Relaxed surfaces of CsInCl3 (Fm-3m)

Miller indices refer to the conventional cell with roughly a = 11.0 Å. A slab's termination, or an adsorbate's site, needn't be the most stable one. Unless it was free, the lattice is the bulk crystal's, which may come from another functional.

A (111) slab (24 Cl, 8 Cs and 8 In atoms), relaxed in r2SCAN:
40
Lattice="7.7883 0 0 0 13.4897 0 0 0 29.0982" pbc="T T F"
In 0 13.438 8.267
Cl 3.894 4.196 9.787
Cl 2.024 1.001 9.89
Cl 5.764 1.001 9.89
Cl 0 11.235 9.98
Cs 0 4.786 10.136
Cl 1.834 8.006 10.062
Cl 5.955 8.006 10.062
Cs 3.894 11.068 10.228
In 3.894 2.231 11.24
In 0 9.008 11.387
Cl 2.086 3.252 12.727
Cl 5.703 3.252 12.727
Cl 3.894 0.216 12.782
Cs 3.894 6.726 12.872
Cl 1.742 10.119 12.909
Cl 6.046 10.119 12.909
Cs 0 0.007 13.025
Cl 0 6.992 12.991
In 0 4.467 14.513
In 3.894 11.271 14.585
Cs 3.894 2.242 16.073
Cl 3.894 8.746 16.107
Cl 2.152 5.619 16.189
Cl 5.636 5.619 16.189
Cs 0 9.012 16.226
Cl 0 2.033 16.316
Cl 1.809 12.486 16.371
Cl 5.98 12.486 16.371
In 3.894 6.73 17.711
In 0 0.017 17.858
Cs 0 4.67 18.871
Cl 2.06 7.732 19.036
Cl 5.728 7.732 19.036
Cs 3.894 10.952 18.963
Cl 3.894 4.503 19.118
Cl 1.87 1.247 19.208
Cl 5.918 1.247 19.208
Cl 0 11.542 19.311
In 3.894 2.3 20.832

A (111) slab (12 Cl, 4 Cs and 4 In atoms), relaxed in r2SCAN with the first 10 atoms held:
20
Lattice="7.7883 0 0 -3.8941 6.7448 0 0 0 27.5084" pbc="T T F"
Cl 3.894 0.178 11.244
Cl 2.101 3.284 11.244
Cl 5.687 3.284 11.244
Cs 0 0 11.37
In 0 4.497 12.959
Cs 3.894 2.248 14.549
Cl 0 2.071 14.675
Cl -2.101 5.709 14.675
Cl 2.101 5.709 14.675
In 0 0 16.139
Cl 2.013 1.162 8.424
Cl 5.776 1.162 8.424
Cl 3.894 4.421 8.424
Cs 0 4.497 8.394
In 3.894 2.248 9.541
Cs 0 4.497 17.161
Cl 1.872 1.081 17.669
Cl 5.916 1.081 17.669
Cl 3.894 4.583 17.669
In 3.894 2.248 19.23

A (110) slab (18 Cl, 6 Cs and 6 In atoms), relaxed in r2SCAN:
30
Lattice="7.7883 0 0 0 11.0143 0 0 0 27.7548" pbc="T T F"
Cl 1.998 0 8.428
Cl 5.791 0 8.428
In 3.894 0 9.976
In 3.894 5.507 9.969
Cs 0 2.344 10.211
Cs 0 8.67 10.211
Cl 3.894 2.578 10.257
Cl 3.894 8.437 10.257
Cl 2.154 0 11.926
Cl 5.635 0 11.926
Cl 1.819 5.507 12.033
Cl 5.969 5.507 12.033
In 0 0 13.877
Cs 3.894 2.665 13.877
Cl 0 3.011 13.877
In 0 5.507 13.877
Cl 0 8.003 13.877
Cs 3.894 8.349 13.877
Cl 1.819 5.507 15.722
Cl 5.969 5.507 15.722
Cl 2.154 0 15.829
Cl 5.635 0 15.829
Cs 0 2.344 17.544
Cl 3.894 2.578 17.498
Cl 3.894 8.437 17.498
Cs 0 8.67 17.544
In 3.894 0 17.779
In 3.894 5.507 17.786
Cl 1.998 0 19.327
Cl 5.791 0 19.327

A (210) slab (30 Cl, 10 Cs and 10 In atoms), relaxed in r2SCAN with the first 14 atoms held:
50
Lattice="11.0143 0 0 -5.5071 12.3143 0 0 0 28.6943" pbc="T T F"
Cl 5.507 12.12 13.018
Cs -2.754 6.157 13.116
Cs 2.754 6.157 13.116
Cl 5.507 0.195 13.213
Cl 5.507 8.717 14.153
In 0 2.463 14.347
Cl 2.971 2.463 14.347
In 5.507 2.463 14.347
Cl 8.043 2.463 14.347
Cl 0 8.523 14.542
Cl 5.507 4.731 15.481
Cs -2.754 11.083 15.579
Cs 2.754 11.083 15.579
Cl 0 5.12 15.676
Cl 0.336 6.817 8.457
Cl -0.226 2.488 8.688
Cs -2.784 8.638 8.694
In 5.382 4.913 9.429
In 0.01 4.703 9.561
Cl -0.191 11.185 9.564
Cl 8.52 5.182 9.657
Cl 5.644 10.864 9.689
Cl 2.557 4.439 9.846
Cs 8.2 0.877 10.818
Cl 5.538 7.391 10.826
Cs 2.745 0.946 10.934
In 0.228 9.179 11.216
In 5.541 9.784 11.913
Cl 5.56 3.584 11.986
Cl -0.055 4.437 12.018
Cl -2.915 9.723 12.007
Cl 2.969 9.837 11.965
Cl 0.055 0.488 16.676
Cl 5.454 1.341 16.708
Cl 2.538 7.403 16.73
Cl -2.592 7.517 16.687
In -0.034 7.456 16.781
In 5.279 8.061 17.478
Cs 8.269 3.979 17.76
Cs 2.814 4.048 17.876
Cl -0.03 9.849 17.868
Cl 8.457 0.487 18.849
Cl -0.137 6.376 19.005
Cl -3.013 12.058 19.037
In -0.01 0.223 19.133
Cl 5.698 6.055 19.13
In 5.632 0.013 19.266
Cl 0.226 2.437 20.006
Cs -2.723 8.602 20
Cl 5.171 10.423 20.238

A (311) slab (48 Cl, 16 Cs and 16 In atoms), relaxed in r2SCAN with the first 30 atoms held:
80
Lattice="13.4897 0 0 4.4966 14.9134 0 0 0 29.6637" pbc="T T F"
Cl 10.206 2.863 12.407
Cl 11.419 6.886 12.407
Cl 12.454 10.32 12.407
Cl 13.667 14.343 12.407
In 11.241 0.678 13.171
In 13.49 8.135 13.171
Cl 13.312 1.927 13.936
Cl 14.525 5.949 13.936
Cl 15.56 9.383 13.936
Cl 16.773 13.406 13.936
Cs 6.745 2.034 14.002
Cs 8.993 9.49 14.002
Cl 7.78 5.789 14.198
Cl 10.028 13.245 14.198
In 2.248 3.389 14.832
In 4.497 10.846 14.832
Cl 10.206 0.99 15.465
Cl 12.454 8.447 15.465
Cl 3.461 0.829 15.728
Cs 11.241 4.745 15.662
Cl 4.674 4.852 15.728
Cl 5.709 8.286 15.728
Cs 13.49 12.202 15.662
Cl 6.922 12.309 15.728
In 6.745 6.101 16.492
In 8.993 13.558 16.492
Cl 7.78 3.916 17.257
Cl 8.816 7.35 17.257
Cl 10.028 11.372 17.257
Cl 11.064 14.806 17.257
In 4.645 14.859 8.239
Cl 5.507 0.771 8.927
Cl 8.682 11.216 8.919
Cl 10.773 4.869 9.02
Cl 13.001 12.477 9.058
Cl 3.445 4.694 9.246
Cl 4.786 9.098 9.242
Cs 9.071 1.424 9.355
Cs 11.356 8.653 9.36
Cl 2.07 1.43 9.51
Cl 5.447 12.575 9.514
In 4.362 2.608 9.964
In 6.712 10.318 9.958
Cl 6.552 3.598 10.712
Cl 7.993 8.285 10.703
Cl 12.242 0.373 10.795
Cs 13.561 4.181 10.919
Cl 14.531 7.821 10.89
Cs 15.711 11.406 10.933
In 11.227 12.89 10.922
In 9.129 5.379 11.118
Cs 4.731 6.724 12.148
Cl 3.705 2.455 12.347
Cl 6.236 10.802 12.341
Cs 6.59 14.274 12.54
Cs 4.652 14.874 17.124
Cl 13.999 3.434 17.322
Cl 16.53 11.78 17.316
Cs 15.504 7.511 17.516
In 11.106 8.857 18.546
In 9.007 1.346 18.742
Cs 4.524 2.829 18.731
Cs 6.674 10.054 18.745
Cl 5.703 6.415 18.774
Cl 7.993 13.862 18.869
Cl 12.241 5.951 18.961
Cl 13.683 10.638 18.952
In 13.522 3.917 19.706
In 15.872 11.627 19.7
Cl 1.298 1.66 20.15
Cl 4.675 12.805 20.154
Cs 8.878 5.583 20.304
Cs 11.164 12.812 20.309
Cl 1.959 5.138 20.422
Cl 3.299 9.541 20.418
Cl 7.233 1.758 20.606
Cl 9.461 9.366 20.644
Cl 11.553 3.019 20.744
Cl 14.728 13.464 20.736
In 6.596 14.29 21.425
